Relaxed structures from a DFT study of these cases:
- a layer of atomic O on the Rh(111) surface; 10.6 O atoms/nm²
- subsurface interstitial O under the Rh(111) surface
- inward diffusion of O at the Rh(111) surface
- outward diffusion of O at the Rh(111) surface
- the transition state for diffusion of O into the Rh(111) surface

They can include metastable forms, forms that only their symmetry keeps from distorting, and reference structures, such as a clean host or a free molecule. Many lattices were held, and may come from another functional. Learned potentials proposed many of the starting structures, and made any amorphous part.

A slab (6 O and 54 Rh atoms), relaxed in rev-vdW-DF2 with the first 18 atoms held:
60
Lattice="8.0755 0 0 -4.0377 6.9936 0 0 0 24.5" pbc="T T F"
Rh 1.346 0.777 5.5
Rh 4.038 0.777 5.5
Rh 6.73 0.777 5.5
Rh 0 3.108 5.5
Rh 2.692 3.108 5.5
Rh 5.384 3.108 5.5
Rh -1.346 5.439 5.5
Rh 1.346 5.439 5.5
Rh 4.038 5.439 5.5
Rh 0 0 7.698
Rh 2.692 0 7.698
Rh 5.384 0 7.698
Rh -1.346 2.331 7.698
Rh 1.346 2.331 7.698
Rh 4.038 2.331 7.698
Rh -2.692 4.662 7.698
Rh 0 4.662 7.698
Rh 2.692 4.662 7.698
Rh 0 1.554 9.873
Rh 2.688 1.552 9.873
Rh 5.386 1.555 9.876
Rh -1.346 3.885 9.873
Rh 1.343 3.883 9.873
Rh 4.04 3.887 9.876
Rh -2.692 6.216 9.873
Rh -0.003 6.215 9.873
Rh 2.694 6.218 9.876
Rh 1.343 0.776 12.087
Rh 4.041 0.779 12.061
Rh 6.717 0.77 12.088
Rh -0.003 3.107 12.087
Rh 2.695 3.11 12.061
Rh 5.371 3.101 12.088
Rh -1.349 5.438 12.087
Rh 1.349 5.441 12.061
Rh 4.025 5.432 12.088
Rh 0.008 0.005 14.241
Rh -1.338 2.336 14.241
Rh -2.684 4.667 14.241
Rh 2.691 0 14.252
Rh 1.345 2.331 14.252
Rh 4.03 2.327 14.305
Rh 0 4.662 14.252
Rh 2.684 4.658 14.305
Rh 1.338 6.989 14.305
Rh 0.016 1.564 16.528
Rh 2.727 1.575 16.508
Rh 5.406 1.567 16.527
Rh -1.33 3.895 16.528
Rh 1.381 3.906 16.508
Rh 4.06 3.899 16.527
Rh -2.676 6.226 16.528
Rh 0.035 6.237 16.508
Rh 2.714 6.23 16.527
O 2.749 0.033 17.739
O 1.403 2.364 17.738
O 0.057 4.695 17.738
O 6.726 0.776 17.768
O 5.381 3.107 17.768
O 4.035 5.438 17.768

A slab (6 O and 54 Rh atoms), relaxed in rev-vdW-DF2 with the first 18 atoms held:
60
Lattice="8.0755 0 0 -4.0377 6.9936 0 0 0 24.5" pbc="T T F"
Rh 1.346 0.777 5.5
Rh 4.038 0.777 5.5
Rh 6.73 0.777 5.5
Rh 0 3.108 5.5
Rh 2.692 3.108 5.5
Rh 5.384 3.108 5.5
Rh -1.346 5.439 5.5
Rh 1.346 5.439 5.5
Rh 4.038 5.439 5.5
Rh 0 0 7.698
Rh 2.692 0 7.698
Rh 5.384 0 7.698
Rh -1.346 2.331 7.698
Rh 1.346 2.331 7.698
Rh 4.038 2.331 7.698
Rh -2.692 4.662 7.698
Rh 0 4.662 7.698
Rh 2.692 4.662 7.698
Rh -0.004 1.556 9.874
Rh 2.693 1.553 9.877
Rh 5.387 1.555 9.872
Rh -1.348 3.886 9.877
Rh 1.342 3.888 9.874
Rh 4.039 3.884 9.872
Rh -2.69 6.216 9.872
Rh 0.001 6.213 9.872
Rh 2.69 6.218 9.869
Rh 1.341 0.777 12.066
Rh 4.041 0.775 12.058
Rh 6.734 0.773 12.096
Rh 0.013 3.101 12.087
Rh 2.689 3.113 12.066
Rh 5.377 3.109 12.09
Rh -1.35 5.445 12.09
Rh 1.352 5.438 12.096
Rh 4.027 5.445 12.055
Rh 6.721 2.329 14.229
Rh -0.002 4.671 14.229
Rh 0.002 0.009 14.282
Rh 2.692 0.004 14.26
Rh 1.364 2.321 14.324
Rh 4.035 2.329 14.26
Rh 2.686 4.656 14.282
Rh 5.379 4.665 14.268
Rh 1.349 6.992 14.277
Rh -1.356 3.891 16.425
Rh -0.012 1.577 16.534
Rh 2.69 1.555 16.549
Rh 5.365 1.577 16.5
Rh 1.32 3.885 16.534
Rh 4.056 3.87 16.49
Rh -2.67 6.208 16.49
Rh -0.029 6.221 16.5
Rh 2.716 6.202 16.658
O -0.075 3.151 17.738
O 6.699 0.839 17.767
O 4.034 2.378 17.778
O 1.277 5.435 17.767
O 4.154 5.372 17.785
O -1.389 6.973 17.778

A slab (6 O and 54 Rh atoms), relaxed in rev-vdW-DF2 with the first 18 atoms held:
60
Lattice="8.0755 0 0 -4.0377 6.9936 0 0 0 24.5" pbc="T T F"
Rh 1.346 0.777 5.5
Rh 4.038 0.777 5.5
Rh 6.73 0.777 5.5
Rh 0 3.108 5.5
Rh 2.692 3.108 5.5
Rh 5.384 3.108 5.5
Rh -1.346 5.439 5.5
Rh 1.346 5.439 5.5
Rh 4.038 5.439 5.5
Rh 0 0 7.698
Rh 2.692 0 7.698
Rh 5.384 0 7.698
Rh -1.346 2.331 7.698
Rh 1.346 2.331 7.698
Rh 4.038 2.331 7.698
Rh -2.692 4.662 7.698
Rh 0 4.662 7.698
Rh 2.692 4.662 7.698
Rh 2.693 1.549 9.877
Rh 0 1.554 9.85
Rh 5.387 1.551 9.873
Rh -1.342 3.881 9.881
Rh 1.346 3.884 9.879
Rh 4.04 3.883 9.873
Rh -2.689 6.216 9.875
Rh 0.001 6.217 9.876
Rh 2.693 6.218 9.877
Rh 1.35 0.773 12.069
Rh 4.039 0.781 12.095
Rh 6.734 0.775 12.075
Rh 0.01 3.101 12.078
Rh 2.698 3.11 12.067
Rh 5.381 3.11 12.084
Rh -1.347 5.438 12.081
Rh 1.352 5.436 12.087
Rh 4.036 5.436 12.062
Rh 6.714 2.342 14.234
Rh -0.002 0.003 14.266
Rh 2.617 0.051 14.267
Rh 5.478 0.065 14.274
Rh 1.349 2.332 14.293
Rh 4.031 2.341 14.294
Rh -0.004 4.574 14.254
Rh 2.704 4.656 14.3
Rh 5.369 4.661 14.312
O 0.02 6.226 15.373
Rh -0.066 1.58 16.497
Rh 1.33 3.84 16.512
Rh -1.396 3.936 16.548
Rh 4.042 3.915 16.463
Rh -2.744 6.23 16.473
Rh 2.744 6.225 16.546
Rh 2.616 1.567 16.647
Rh 5.312 1.565 16.686
Rh -0.3 6.296 17.484
O -0.068 3.135 17.746
O 1.373 5.409 17.723
O 6.742 0.762 17.792
O 3.958 2.522 17.83
O 2.1 0.16 18.048

A slab (6 O and 54 Rh atoms), relaxed in rev-vdW-DF2 with the first 18 atoms held:
60
Lattice="8.0755 0 0 -4.0377 6.9936 0 0 0 24.5" pbc="T T F"
Rh 1.346 0.777 5.5
Rh 4.038 0.777 5.5
Rh 6.73 0.777 5.5
Rh 0 3.108 5.5
Rh 2.692 3.108 5.5
Rh 5.384 3.108 5.5
Rh -1.346 5.439 5.5
Rh 1.346 5.439 5.5
Rh 4.038 5.439 5.5
Rh 0 0 7.698
Rh 2.692 0 7.698
Rh 5.384 0 7.698
Rh -1.346 2.331 7.698
Rh 1.346 2.331 7.698
Rh 4.038 2.331 7.698
Rh -2.692 4.662 7.698
Rh 0 4.662 7.698
Rh 2.692 4.662 7.698
Rh -0.003 1.556 9.872
Rh 2.696 1.551 9.888
Rh 5.383 1.553 9.884
Rh -1.347 3.886 9.876
Rh 1.343 3.887 9.872
Rh 4.039 3.879 9.87
Rh -2.686 6.219 9.87
Rh 0.001 6.218 9.884
Rh 2.686 6.22 9.864
Rh 4.025 5.447 12.042
Rh 1.341 0.786 12.067
Rh 4.027 0.783 12.112
Rh 6.73 0.778 12.081
Rh 0.01 3.103 12.081
Rh 2.682 3.108 12.067
Rh 5.371 3.104 12.078
Rh 1.345 5.439 12.081
Rh -1.348 5.452 12.078
Rh -0.003 0.099 14.232
Rh 6.728 2.325 14.236
Rh -2.6 4.609 14.2
Rh 2.604 4.615 14.232
Rh 0.004 4.667 14.236
Rh 2.695 0.007 14.315
Rh 5.375 0.005 14.297
Rh 4.034 2.325 14.315
Rh 1.357 2.324 14.352
O 4.081 5.412 15.505
Rh -1.319 3.869 16.461
Rh 0.013 1.522 16.599
Rh 2.706 1.546 16.641
Rh 5.407 1.547 16.562
Rh 1.38 3.89 16.599
Rh 0.017 6.199 16.562
Rh 4.099 3.813 16.721
Rh -2.599 6.199 16.719
Rh 2.755 6.18 16.861
O -0.039 3.13 17.76
O 6.721 0.836 17.882
O 4.087 2.298 17.894
O 1.29 5.417 17.882
O -1.294 6.966 17.893

A slab (6 O and 54 Rh atoms), relaxed in rev-vdW-DF2 with the first 18 atoms held:
60
Lattice="8.0755 0 0 -4.0377 6.9936 0 0 0 24.5" pbc="T T F"
Rh 1.346 0.777 5.5
Rh 4.038 0.777 5.5
Rh 6.73 0.777 5.5
Rh 0 3.108 5.5
Rh 2.692 3.108 5.5
Rh 5.384 3.108 5.5
Rh -1.346 5.439 5.5
Rh 1.346 5.439 5.5
Rh 4.038 5.439 5.5
Rh 0 0 7.698
Rh 2.692 0 7.698
Rh 5.384 0 7.698
Rh -1.346 2.331 7.698
Rh 1.346 2.331 7.698
Rh 4.038 2.331 7.698
Rh -2.692 4.662 7.698
Rh 0 4.662 7.698
Rh 2.692 4.662 7.698
Rh -0.004 1.555 9.88
Rh 2.696 1.552 9.874
Rh 5.385 1.552 9.875
Rh -1.351 3.894 9.873
Rh 1.34 3.888 9.872
Rh 4.043 3.884 9.872
Rh -2.687 6.22 9.872
Rh 0.004 6.222 9.874
Rh 2.69 6.217 9.869
Rh 2.692 3.117 12.038
Rh 1.345 0.776 12.076
Rh 4.033 0.774 12.115
Rh 6.732 0.773 12.09
Rh 0.008 3.098 12.087
Rh 5.369 3.102 12.089
Rh -1.352 5.438 12.068
Rh 1.352 5.44 12.093
Rh 4.027 5.449 12.054
Rh 6.717 2.309 14.231
Rh -0.013 4.676 14.217
Rh 1.303 2.316 14.273
Rh 4.05 2.33 14.276
Rh -2.675 4.663 14.264
Rh 2.703 4.707 14.26
Rh -1.34 6.967 14.282
Rh 1.33 6.985 14.304
Rh 4.047 6.969 14.315
O 2.565 2.392 15.834
Rh -1.346 3.816 16.412
Rh 1.415 3.929 16.538
Rh 4.126 3.919 16.453
Rh -2.653 6.109 16.473
Rh 0.012 1.482 16.58
Rh 5.373 1.534 16.595
Rh -0.042 6.132 16.61
Rh 2.746 6.215 16.575
Rh 2.633 1.149 17.361
O -0.038 3.114 17.701
O 6.751 0.746 17.829
O 4.093 2.469 17.826
O 1.4 5.413 17.789
O -1.477 6.349 18.09

A slab (6 O and 54 Rh atoms), relaxed in rev-vdW-DF2 with the first 18 atoms held:
60
Lattice="8.0755 0 0 -4.0377 6.9936 0 0 0 24.5" pbc="T T F"
Rh 1.346 0.777 5.5
Rh 4.038 0.777 5.5
Rh 6.73 0.777 5.5
Rh 0 3.108 5.5
Rh 2.692 3.108 5.5
Rh 5.384 3.108 5.5
Rh -1.346 5.439 5.5
Rh 1.346 5.439 5.5
Rh 4.038 5.439 5.5
Rh 0 0 7.698
Rh 2.692 0 7.698
Rh 5.384 0 7.698
Rh -1.346 2.331 7.698
Rh 1.346 2.331 7.698
Rh 4.038 2.331 7.698
Rh -2.692 4.662 7.698
Rh 0 4.662 7.698
Rh 2.692 4.662 7.698
Rh 5.384 1.548 9.889
Rh -0.005 1.555 9.87
Rh 2.696 1.552 9.873
Rh -1.36 3.893 9.864
Rh 1.343 3.889 9.87
Rh 4.048 3.891 9.857
Rh -2.692 6.204 9.856
Rh 0.006 6.22 9.889
Rh 2.685 6.221 9.89
Rh 1.341 0.6 12.023
Rh -0.158 3.2 12.028
Rh 2.843 3.201 12.023
Rh 4.046 0.772 12.147
Rh 6.724 0.774 12.133
Rh 5.376 3.11 12.119
Rh -1.352 5.445 12.119
Rh 1.346 5.446 12.133
Rh 4.016 5.452 12.104
O 1.34 2.335 12.857
Rh -1.333 2.329 14.302
Rh 4.055 2.312 14.337
Rh 0.009 4.653 14.302
Rh -1.321 6.989 14.337
Rh 1.357 6.987 14.327
Rh 0.002 0 14.392
Rh -2.69 4.662 14.354
Rh 2.693 4.66 14.393
Rh 1.449 2.272 14.787
Rh -1.365 3.896 16.502
Rh 4.064 3.873 16.511
Rh -2.668 6.201 16.511
Rh 5.38 1.568 16.641
Rh -0.014 6.213 16.641
Rh 2.719 6.201 16.654
Rh -0.022 1.55 16.756
Rh 1.339 3.907 16.756
Rh 2.698 1.551 16.912
O 6.69 0.739 17.911
O 4.129 2.506 17.923
O -0.135 3.186 17.888
O 1.36 5.493 17.911
O -1.452 6.827 17.923

A slab (6 O and 54 Rh atoms), relaxed in rev-vdW-DF2 with the first 18 atoms held:
60
Lattice="8.0755 0 0 -4.0377 6.9936 0 0 0 24.5" pbc="T T F"
Rh 1.346 0.777 5.5
Rh 4.038 0.777 5.5
Rh 6.73 0.777 5.5
Rh 0 3.108 5.5
Rh 2.692 3.108 5.5
Rh 5.384 3.108 5.5
Rh -1.346 5.439 5.5
Rh 1.346 5.439 5.5
Rh 4.038 5.439 5.5
Rh 0 0 7.698
Rh 2.692 0 7.698
Rh 5.384 0 7.698
Rh -1.346 2.331 7.698
Rh 1.346 2.331 7.698
Rh 4.038 2.331 7.698
Rh -2.692 4.662 7.698
Rh 0 4.662 7.698
Rh 2.692 4.662 7.698
Rh -0.003 1.526 9.844
Rh -1.369 3.899 9.85
Rh 1.369 3.902 9.844
Rh 2.695 1.552 9.896
Rh 5.383 1.553 9.891
Rh 4.041 3.884 9.884
Rh -2.689 6.214 9.884
Rh 0.001 6.217 9.891
Rh 2.688 6.219 9.887
Rh 0.006 3.105 11.843
Rh 1.34 0.781 12.094
Rh 4.038 0.777 12.129
Rh 6.732 0.776 12.12
Rh 2.686 3.112 12.094
Rh 5.374 3.116 12.111
Rh -1.357 5.443 12.111
Rh 1.348 5.438 12.12
Rh 4.024 5.448 12.11
O 0.016 3.099 13.758
Rh 2.693 0.008 14.306
Rh 4.032 2.327 14.306
Rh 1.36 6.986 14.315
Rh -2.69 4.662 14.352
Rh 2.705 4.66 14.356
Rh -4.029 6.984 14.356
Rh 6.543 2.221 14.454
Rh 0.002 4.879 14.454
Rh 1.533 2.224 14.558
Rh 4.063 3.873 16.518
Rh -2.668 6.202 16.518
Rh -1.379 3.905 16.571
Rh 2.725 6.197 16.633
Rh 0.02 1.549 16.674
Rh 5.365 1.564 16.726
Rh 1.36 3.871 16.673
Rh -0.018 6.228 16.727
Rh 2.723 1.537 16.8
O -0.069 3.148 17.848
O 6.754 0.736 17.884
O 4.062 2.517 17.941
O 1.394 5.439 17.884
O -1.493 6.88 17.941

A slab (6 O and 54 Rh atoms), relaxed in rev-vdW-DF2 with the first 18 atoms held:
60
Lattice="8.0755 0 0 -4.0377 6.9936 0 0 0 24.5" pbc="T T F"
Rh 1.346 0.777 5.5
Rh 4.038 0.777 5.5
Rh 6.73 0.777 5.5
Rh 0 3.108 5.5
Rh 2.692 3.108 5.5
Rh 5.384 3.108 5.5
Rh -1.346 5.439 5.5
Rh 1.346 5.439 5.5
Rh 4.038 5.439 5.5
Rh 0 0 7.698
Rh 2.692 0 7.698
Rh 5.384 0 7.698
Rh -1.346 2.331 7.698
Rh 1.346 2.331 7.698
Rh 4.038 2.331 7.698
Rh -2.692 4.662 7.698
Rh 0 4.662 7.698
Rh 2.692 4.662 7.698
Rh -0.003 1.547 9.87
Rh 2.695 1.544 9.869
Rh 5.384 1.552 9.88
Rh -1.352 3.893 9.872
Rh 1.346 3.886 9.853
Rh 4.046 3.89 9.866
Rh -2.688 6.217 9.871
Rh -0.004 6.217 9.875
Rh 2.692 6.219 9.874
Rh -0.092 3.066 12.008
Rh 2.789 3.058 12.003
Rh 1.34 5.533 12.041
Rh 1.339 0.772 12.091
Rh 4.037 0.773 12.128
Rh 6.739 0.769 12.124
Rh 5.382 3.115 12.11
Rh -1.377 5.457 12.115
Rh 4.041 5.46 12.083
O 1.356 3.808 13.279
Rh 2.716 0 14.318
Rh 5.395 0.025 14.333
Rh 4.058 2.314 14.334
Rh 6.727 2.322 14.284
Rh 0.012 -0.001 14.366
Rh -0.085 4.723 14.394
Rh 2.792 4.72 14.447
Rh 5.388 4.652 14.352
Rh 1.389 2.208 14.524
Rh -1.379 3.875 16.539
Rh -2.677 6.177 16.527
Rh -0.014 1.533 16.641
Rh 5.378 1.545 16.64
Rh 4.072 3.864 16.556
Rh 2.689 1.523 16.736
Rh 1.36 3.847 16.698
Rh -0.015 6.196 16.661
Rh 2.737 6.194 16.654
O -0.095 3.127 17.837
O 6.729 0.752 17.881
O 4.076 2.437 17.895
O 1.379 5.431 17.868
O -1.447 6.881 17.892

A slab (6 O and 54 Rh atoms), relaxed in rev-vdW-DF2 with the first 18 atoms held:
60
Lattice="8.0755 0 0 -4.0377 6.9936 0 0 0 24.5" pbc="T T F"
Rh 1.346 0.777 5.5
Rh 4.038 0.777 5.5
Rh 6.73 0.777 5.5
Rh 0 3.108 5.5
Rh 2.692 3.108 5.5
Rh 5.384 3.108 5.5
Rh -1.346 5.439 5.5
Rh 1.346 5.439 5.5
Rh 4.038 5.439 5.5
Rh 0 0 7.698
Rh 2.692 0 7.698
Rh 5.384 0 7.698
Rh -1.346 2.331 7.698
Rh 1.346 2.331 7.698
Rh 4.038 2.331 7.698
Rh -2.692 4.662 7.698
Rh 0 4.662 7.698
Rh 2.692 4.662 7.698
Rh -0.003 1.548 9.875
Rh 2.696 1.55 9.881
Rh 5.381 1.554 9.879
Rh -1.346 3.886 9.872
Rh 1.349 3.883 9.863
Rh 4.042 3.884 9.876
Rh -2.698 6.223 9.881
Rh 0.002 6.219 9.866
Rh 2.697 6.222 9.872
Rh -1.351 5.447 12.049
Rh 1.35 0.776 12.088
Rh 4.033 0.776 12.119
Rh 6.741 0.769 12.1
Rh 0.006 3.083 12.059
Rh 2.688 3.118 12.063
Rh 5.384 3.115 12.097
Rh 4.044 5.436 12.082
Rh 1.372 5.452 12.054
Rh 0.046 4.64 14.085
Rh -1.346 2.34 14.237
Rh 2.694 0 14.311
Rh 8.066 0.007 14.346
Rh 1.35 2.323 14.314
Rh 4.028 2.329 14.264
Rh -2.684 4.67 14.319
Rh 2.702 4.68 14.292
Rh 1.335 6.98 14.273
O 0.175 4.604 16.017
Rh 4.047 3.838 16.437
Rh 5.358 1.558 16.464
Rh -2.776 6.214 16.494
Rh -0.027 1.583 16.569
Rh 2.701 1.595 16.577
Rh 2.659 6.188 16.646
Rh -1.529 3.857 16.652
Rh -0.165 6.345 16.783
Rh 1.57 3.812 17.192
O 6.643 0.837 17.755
O 2.379 0.101 17.877
O -0.152 3.053 17.894
O 3.117 2.978 17.993
O 1.321 5.623 17.979

A slab (6 O and 54 Rh atoms), relaxed in rev-vdW-DF2 with the first 18 atoms held:
60
Lattice="8.0755 0 0 -4.0377 6.9936 0 0 0 24.5" pbc="T T F"
Rh 1.346 0.777 5.5
Rh 4.038 0.777 5.5
Rh 6.73 0.777 5.5
Rh 0 3.108 5.5
Rh 2.692 3.108 5.5
Rh 5.384 3.108 5.5
Rh -1.346 5.439 5.5
Rh 1.346 5.439 5.5
Rh 4.038 5.439 5.5
Rh 0 0 7.698
Rh 2.692 0 7.698
Rh 5.384 0 7.698
Rh -1.346 2.331 7.698
Rh 1.346 2.331 7.698
Rh 4.038 2.331 7.698
Rh -2.692 4.662 7.698
Rh 0 4.662 7.698
Rh 2.692 4.662 7.698
Rh 2.699 1.549 9.868
Rh 5.383 1.55 9.881
Rh -0.008 1.553 9.864
Rh -1.361 3.895 9.876
Rh 1.344 3.892 9.865
Rh 4.047 3.89 9.872
Rh -2.691 6.206 9.872
Rh 0.003 6.219 9.881
Rh 2.687 6.219 9.885
Rh 1.337 0.747 12.024
Rh -0.018 3.119 12.033
Rh 2.714 3.13 12.024
Rh 4.033 0.78 12.127
Rh 6.736 0.779 12.113
Rh 5.377 3.118 12.095
Rh -1.358 5.441 12.093
Rh 1.348 5.434 12.116
Rh 4.016 5.451 12.101
Rh 1.365 2.321 14.021
Rh 2.697 0.008 14.286
Rh 5.381 0.001 14.293
Rh -1.347 2.334 14.262
Rh 4.034 2.322 14.286
Rh -0.003 4.662 14.263
Rh 5.376 4.666 14.342
Rh -0.001 0.008 14.375
Rh 2.686 4.66 14.376
O 1.411 2.297 15.927
Rh 4.097 3.841 16.527
Rh -1.34 3.883 16.465
Rh -2.626 6.19 16.527
Rh 5.364 1.557 16.562
Rh -0.016 6.233 16.558
Rh 2.74 6.19 16.642
Rh -0.082 1.429 16.814
Rh 1.418 4.021 16.816
Rh 2.701 1.548 17.168
O -0.126 3.183 17.83
O 6.613 0.713 17.904
O 1.345 5.575 17.902
O 4.269 2.476 17.971
O -1.354 6.719 17.971

A slab (6 O and 54 Rh atoms), relaxed in rev-vdW-DF2 with the first 18 atoms held:
60
Lattice="8.0755 0 0 -4.0377 6.9936 0 0 0 24.5" pbc="T T F"
Rh 1.346 0.777 5.5
Rh 4.038 0.777 5.5
Rh 6.73 0.777 5.5
Rh 0 3.108 5.5
Rh 2.692 3.108 5.5
Rh 5.384 3.108 5.5
Rh -1.346 5.439 5.5
Rh 1.346 5.439 5.5
Rh 4.038 5.439 5.5
Rh 0 0 7.698
Rh 2.692 0 7.698
Rh 5.384 0 7.698
Rh -1.346 2.331 7.698
Rh 1.346 2.331 7.698
Rh 4.038 2.331 7.698
Rh -2.692 4.662 7.698
Rh 0 4.662 7.698
Rh 2.692 4.662 7.698
Rh -0.002 1.551 9.867
Rh 2.695 1.552 9.878
Rh 5.381 1.552 9.871
Rh -1.348 3.886 9.891
Rh 1.347 3.888 9.867
Rh 4.039 3.886 9.872
Rh -2.692 6.215 9.872
Rh 0 6.22 9.871
Rh 2.685 6.22 9.868
Rh 1.343 0.781 12.065
Rh 4.035 0.779 12.11
Rh 6.733 0.783 12.083
Rh 0.002 3.107 12.073
Rh 2.687 3.108 12.065
Rh 5.37 3.112 12.081
Rh -1.357 5.449 12.081
Rh 1.343 5.433 12.083
Rh 4.012 5.454 12.058
Rh 6.732 2.322 14.23
Rh 0.009 4.665 14.23
Rh 5.368 4.671 14.245
Rh 0.017 0.005 14.3
Rh 2.702 0.035 14.298
Rh 5.377 0.003 14.269
Rh 1.35 2.329 14.267
Rh 4.013 2.304 14.298
Rh 2.696 4.644 14.3
Rh -1.421 3.928 16.357
Rh 4.079 3.861 16.412
Rh -2.65 6.192 16.412
Rh 5.442 1.577 16.507
Rh 0.009 6.154 16.506
Rh 2.768 6.173 16.544
Rh 0.094 1.549 16.58
Rh 1.397 3.806 16.58
O 1.827 2.052 17.525
O -0.24 3.246 17.679
O 6.804 0.721 17.763
O 1.431 5.402 17.762
Rh 3.387 1.152 18.02
O 4.516 2.732 17.988
O -1.454 6.378 17.988

A slab (6 O and 54 Rh atoms), relaxed in rev-vdW-DF2 with the first 18 atoms held:
60
Lattice="8.0755 0 0 -4.0377 6.9936 0 0 0 24.5" pbc="T T F"
Rh 1.346 0.777 5.5
Rh 4.038 0.777 5.5
Rh 6.73 0.777 5.5
Rh 0 3.108 5.5
Rh 2.692 3.108 5.5
Rh 5.384 3.108 5.5
Rh -1.346 5.439 5.5
Rh 1.346 5.439 5.5
Rh 4.038 5.439 5.5
Rh 0 0 7.698
Rh 2.692 0 7.698
Rh 5.384 0 7.698
Rh -1.346 2.331 7.698
Rh 1.346 2.331 7.698
Rh 4.038 2.331 7.698
Rh -2.692 4.662 7.698
Rh 0 4.662 7.698
Rh 2.692 4.662 7.698
Rh 2.663 1.571 9.842
Rh 5.415 1.571 9.842
Rh 0.001 6.181 9.842
Rh -0.003 1.552 9.888
Rh -1.345 3.885 9.888
Rh 1.346 3.889 9.888
Rh 4.041 3.884 9.896
Rh -2.689 6.214 9.896
Rh 2.69 6.217 9.895
Rh 4.041 0.775 11.816
Rh 1.346 0.775 12.097
Rh 6.735 0.773 12.133
Rh 0.019 3.097 12.132
Rh 2.694 3.109 12.097
Rh 5.384 3.111 12.124
Rh -1.348 5.438 12.124
Rh 1.352 5.437 12.133
Rh 4.029 5.445 12.095
O 4.06 0.764 13.714
Rh -1.341 2.338 14.291
Rh -0.004 4.655 14.291
Rh 0.009 0.004 14.369
Rh 1.342 2.333 14.382
Rh 2.694 4.653 14.369
Rh 5.367 4.672 14.362
Rh 4.041 2.513 14.479
Rh -1.502 6.9 14.479
Rh 1.511 6.898 14.531
Rh -1.374 3.902 16.525
Rh -0.014 1.559 16.611
Rh 1.335 3.895 16.611
Rh 4.06 3.922 16.623
Rh -2.712 6.179 16.623
Rh 2.684 1.559 16.742
Rh 5.366 1.584 16.727
Rh -0.035 6.217 16.727
Rh 2.736 6.191 16.732
O -0.071 3.149 17.798
O 6.77 0.781 17.905
O 4.027 2.485 17.943
O 1.363 5.403 17.905
O -1.484 6.926 17.943

A slab (6 O and 54 Rh atoms), relaxed in rev-vdW-DF2 with the first 18 atoms held:
60
Lattice="8.0755 0 0 -4.0377 6.9936 0 0 0 24.5" pbc="T T F"
Rh 1.346 0.777 5.5
Rh 4.038 0.777 5.5
Rh 6.73 0.777 5.5
Rh 0 3.108 5.5
Rh 2.692 3.108 5.5
Rh 5.384 3.108 5.5
Rh -1.346 5.439 5.5
Rh 1.346 5.439 5.5
Rh 4.038 5.439 5.5
Rh 0 0 7.698
Rh 2.692 0 7.698
Rh 5.384 0 7.698
Rh -1.346 2.331 7.698
Rh 1.346 2.331 7.698
Rh 4.038 2.331 7.698
Rh -2.692 4.662 7.698
Rh 0 4.662 7.698
Rh 2.692 4.662 7.698
Rh 0.002 1.552 9.884
Rh 2.693 1.553 9.872
Rh 5.386 1.554 9.869
Rh -1.345 3.885 9.883
Rh 1.349 3.885 9.884
Rh 4.039 3.885 9.872
Rh -2.691 6.215 9.872
Rh 0.002 6.215 9.869
Rh 2.694 6.215 9.874
Rh 1.352 0.776 12.073
Rh 4.041 0.775 12.071
Rh 6.74 0.783 12.073
Rh 0.018 3.098 12.082
Rh 2.696 3.104 12.074
Rh 5.389 3.109 12.082
Rh -1.344 5.435 12.082
Rh 1.346 5.428 12.073
Rh 4.032 5.443 12.064
Rh -1.35 2.345 14.243
Rh -0.014 4.659 14.243
Rh 1.458 6.929 14.226
Rh 0.009 0.013 14.307
Rh 4.035 2.397 14.258
Rh 2.686 4.648 14.307
Rh 5.375 4.667 14.311
Rh -1.404 6.963 14.257
Rh 1.332 2.339 14.385
O 4.125 0.726 15.341
Rh -0.138 1.591 16.517
Rh 4.005 3.875 16.463
Rh -1.459 3.951 16.527
Rh 1.245 3.986 16.517
Rh -2.7 6.25 16.463
Rh 2.629 6.252 16.57
Rh 2.481 1.676 16.886
Rh 5.294 1.676 17.493
Rh -0.151 6.233 17.492
O -0.121 3.178 17.732
O 6.868 0.699 17.938
O 1.483 5.358 17.938
O 2.24 0.035 18.05
O 3.781 2.705 18.05

A slab (6 O and 54 Rh atoms), relaxed in rev-vdW-DF2 with the first 18 atoms held:
60
Lattice="8.0755 0 0 -4.0377 6.9936 0 0 0 24.5" pbc="T T F"
Rh 1.346 0.777 5.5
Rh 4.038 0.777 5.5
Rh 6.73 0.777 5.5
Rh 0 3.108 5.5
Rh 2.692 3.108 5.5
Rh 5.384 3.108 5.5
Rh -1.346 5.439 5.5
Rh 1.346 5.439 5.5
Rh 4.038 5.439 5.5
Rh 0 0 7.698
Rh 2.692 0 7.698
Rh 5.384 0 7.698
Rh -1.346 2.331 7.698
Rh 1.346 2.331 7.698
Rh 4.038 2.331 7.698
Rh -2.692 4.662 7.698
Rh 0 4.662 7.698
Rh 2.692 4.662 7.698
Rh -0.006 1.552 9.851
Rh 2.7 1.555 9.875
Rh 5.381 1.558 9.874
Rh -1.353 3.891 9.874
Rh 1.349 3.89 9.874
Rh 4.038 3.886 9.87
Rh -2.69 6.209 9.871
Rh 0.005 6.22 9.883
Rh 2.69 6.218 9.873
Rh 1.4 0.724 12
Rh 6.66 0.748 12.042
Rh -0.027 3.179 12.006
Rh 4.048 0.786 12.133
Rh 2.693 3.117 12.103
Rh 5.353 3.132 12.094
Rh -1.345 5.444 12.103
Rh 1.366 5.438 12.122
Rh 4.021 5.431 12.079
O 0.338 1.731 13.427
Rh 2.753 0.006 14.338
Rh 4.123 2.322 14.311
Rh 6.675 2.373 14.322
Rh -2.64 4.68 14.348
Rh 0.054 4.661 14.284
Rh 1.364 6.976 14.319
Rh 2.754 4.692 14.365
Rh 4.068 6.921 14.408
Rh 1.624 2.387 14.684
Rh -1.301 3.937 16.514
Rh 4.131 3.9 16.523
Rh -2.612 6.229 16.542
Rh 5.454 1.594 16.628
Rh 0.048 6.245 16.634
Rh 2.78 6.202 16.631
Rh 0.117 1.607 16.727
Rh 1.403 3.933 16.725
Rh 2.809 1.603 16.893
O 6.807 0.767 17.84
O 4.224 2.527 17.934
O -0.058 3.217 17.869
O 1.417 5.514 17.9
O -1.384 6.87 17.917
